Relaxed structures from a DFT study of these cases:
- solid Al(iPr-guan)2(NMe2); molecular crystal, 2 formula units per primitive cell
- gaseous Al(iPr-guan)2(NMe2); 2 formula units per primitive cell

They can include metastable forms, forms that only their symmetry keeps from distorting, and reference structures, such as a clean host or a free molecule. Many lattices were held, and may come from another functional.

The crystal (AlC20H46N7), relaxed in rev-vdW-DF2 with the lattice free:
{"group": "C2/c", "cell": {"a": 16.294, "b": 8.536, "c": 17.791, "beta": 91.57}, "sites": [["Al", "4e", 0, 0.204, 0.25], ["C", "8f", 0.0342, 0.3229, 0.0632], ["C", "8f", 0.0414, 0.2176, 0.4311], ["C", "8f", 0.0689, 0.4881, 0.7755], ["C", "8f", 0.0869, 0.1156, 0.6526], ["C", "8f", 0.1081, 0.0811, 0.326], ["C", "8f", 0.1186, 0.3098, 0.4555], ["C", "8f", 0.1475, 0.0842, 0.9348], ["C", "8f", 0.1477, 0.0254, 0.7037], ["C", "8f", 0.214, 0.0497, 0.156], ["C", "8f", 0.2458, 0.4854, 0.6485], ["H", "8f", 0.0297, 0.423, 0.102], ["H", "8f", 0.0342, 0.1201, 0.4719], ["H", "8f", 0.036, 0.1637, 0.6849], ["H", "8f", 0.0399, 0.367, 0.0054], ["H", "8f", 0.0554, 0.4118, 0.8249], ["H", "8f", 0.0607, 0.0388, 0.6085], ["H", "8f", 0.0815, 0.11, 0.9349], ["H", "8f", 0.0905, 0.2581, 0.0788], ["H", "8f", 0.0909, 0.4074, 0.7311], ["H", "8f", 0.1129, 0.3499, 0.5141], ["H", "8f", 0.1185, 0.2139, 0.6255], ["H", "8f", 0.121, 0.4358, 0.2921], ["H", "8f", 0.1253, 0.4139, 0.4197], ["H", "8f", 0.1648, 0.0187, 0.9867], ["H", "8f", 0.1749, 0.239, 0.4523], ["H", "8f", 0.1774, 0.1121, 0.7419], ["H", "8f", 0.1807, 0.1971, 0.9362], ["H", "8f", 0.186, 0.1353, 0.1167], ["H", "8f", 0.2123, 0.4483, 0.5965], ["H", "8f", 0.2179, 0.4042, 0.1678], ["H", "8f", 0.237, 0.395, 0.6914], ["H", "8f", 0.2393, 0.3884, 0.8094], ["H", "8f", 0.2454, 0.0399, 0.6226], ["N", "4e", 0, 0.4191, 0.25], ["N", "8f", 0.044, 0.1557, 0.3546], ["N", "8f", 0.1062, 0.0915, 0.2497], ["N", "8f", 0.1673, 0.001, 0.8666]]}

A free molecule (1 Al, 20 C, 46 H and 7 N atoms), relaxed in rev-vdW-DF2:
74
pbc="F F F"
H -2.324 2.914 -3.563
H -0.61 2.406 -3.395
H -1.598 1.785 -4.742
H -3.472 -0.525 -2.551
H -3.071 -0.274 -4.279
H -4.028 0.947 -3.39
H 2.732 -3.195 0.122
H 3.511 -3.356 1.731
H 4.471 -2.854 0.309
H 3.847 0.385 1.973
H 5.136 -0.494 1.093
H 4.511 -1.127 2.645
H 0.427 0.883 3.127
H -0.934 0.135 4.021
H -1.017 1.848 3.54
H -3.114 0.116 1.017
H -3.151 1.385 2.282
H -3.056 -0.332 2.744
H -3.449 2.526 -1.617
H -3.397 2.39 0.158
H -3.378 3.996 -0.617
H 0.146 3.605 0.578
H -1.284 3.008 1.447
H -1.319 4.618 0.654
H -3.092 -2.451 -1.606
H -1.794 -3.252 -0.698
H -2.059 -3.669 -2.409
H 1.064 -1.552 -2.493
H 0.392 -3.165 -2.857
H 0.663 -2.662 -1.157
H 2.372 -2.126 3.277
H 1.154 -3.169 4.047
H 0.823 -1.432 3.814
H -1.332 -3.164 1.252
H -1.35 -2.028 2.618
H -0.981 -3.762 2.894
H 3.261 2.388 1.344
H 2.074 3.148 0.266
H 3.777 3.03 -0.241
H 2.055 0.392 -2.319
H 3.005 1.901 -2.385
H 1.291 1.935 -1.859
H -1.136 3.562 -1.562
H -1.33 -1.411 -3.112
H 1.108 -3.551 1.607
H 3.601 0.566 -0.393
N -1.983 0.911 -2.888
N 3.195 -1.362 1.017
N -1.253 0.466 1.934
N -0.917 1.586 -0.825
N -1.157 -0.591 -1.192
N 0.784 -1.537 1.03
N 1.67 0.401 0.401
C -1.615 2.069 -3.676
C -3.194 0.224 -3.3
C 3.484 -2.764 0.794
C 4.225 -0.608 1.709
C -0.673 0.842 3.196
C -2.69 0.409 1.993
C -3.016 2.958 -0.703
C -0.952 3.583 0.569
C -2.065 -2.841 -1.681
C 0.349 -2.318 -2.154
C 1.293 -2.317 3.362
C -0.846 -2.914 2.205
C 2.967 2.506 0.291
C 2.228 1.359 -1.823
C -1.48 2.936 -0.712
C -1.074 -1.748 -2.092
C 0.643 -2.625 2.004
C 2.667 1.156 -0.367
C -1.382 0.659 -1.666
C 1.918 -0.859 0.839
Al -0.273 0.102 0.422

A free molecule (1 Al, 20 C, 46 H and 7 N atoms), relaxed in rev-vdW-DF2:
74
pbc="F F F"
H 0.908 -2.96 4.18
H -0.535 -1.99 3.732
H -0.632 -3.769 3.767
H 1.25 -4.115 0.607
H 0.097 -5.027 1.637
H 1.706 -4.573 2.271
H -2.983 0.31 -2.761
H -2.888 1.792 -3.767
H -4.222 1.585 -2.595
H -1.907 3.83 -0.774
H -3.659 3.587 -1.057
H -2.57 3.977 -2.42
H 3.118 -1.159 -0.405
H 4.202 0.196 0.039
H 3.788 -0.092 -1.669
H 1.596 2.736 -0.704
H 2.883 2.248 -1.851
H 3.279 2.54 -0.139
H 2.732 -2.335 2.801
H 3.557 -1.005 1.95
H 3.594 -1.086 3.732
H 1.189 1.713 3.095
H 2.557 1.378 2.002
H 2.775 1.282 3.782
H -0.897 -1.986 -2.558
H -1.435 -3.678 -2.376
H 0.299 -3.27 -2.235
H -2.462 -2.085 0.886
H -3.084 -2.851 -0.599
H -2.452 -1.179 -0.654
H 0.299 2.157 -4.764
H 0.819 2.586 -3.113
H -0.895 2.729 -3.579
H 1.03 -1.162 -3.229
H 1.958 0.342 -3.066
H 1.284 -0.125 -4.658
H -1.015 3.991 1.114
H -0.271 2.951 2.34
H -1.911 3.6 2.609
H -2.601 0.003 1.774
H -2.801 1.283 3.001
H -1.194 0.538 2.723
H 1.183 -0.627 3.86
H -0.818 -3.687 -0.021
H -0.997 0.223 -3.874
H -2.775 2.221 0.712
N 0.353 -2.968 2.112
N -2.385 2.008 -1.697
N 2.207 0.735 -0.499
N 0.793 -0.613 1.777
N 0.131 -1.803 0.019
N -0.493 0.517 -1.834
N -0.913 1.448 0.138
C 0.019 -2.913 3.52
C 0.869 -4.236 1.628
C -3.148 1.395 -2.766
C -2.647 3.418 -1.468
C 3.365 -0.109 -0.635
C 2.498 2.11 -0.811
C 2.967 -1.261 2.842
C 2.081 1.086 2.951
C -0.722 -2.923 -2.011
C -2.311 -2.173 -0.201
C 0.012 2.121 -3.701
C 1.099 -0.122 -3.572
C -1.223 3.197 1.848
C -2.12 0.878 2.236
C 1.702 -0.394 2.909
C -0.905 -2.703 -0.512
C -0.181 0.661 -3.261
C -1.812 1.948 1.182
C 0.434 -1.821 1.343
C -1.285 1.36 -1.162
Al 0.518 0.118 -0.119
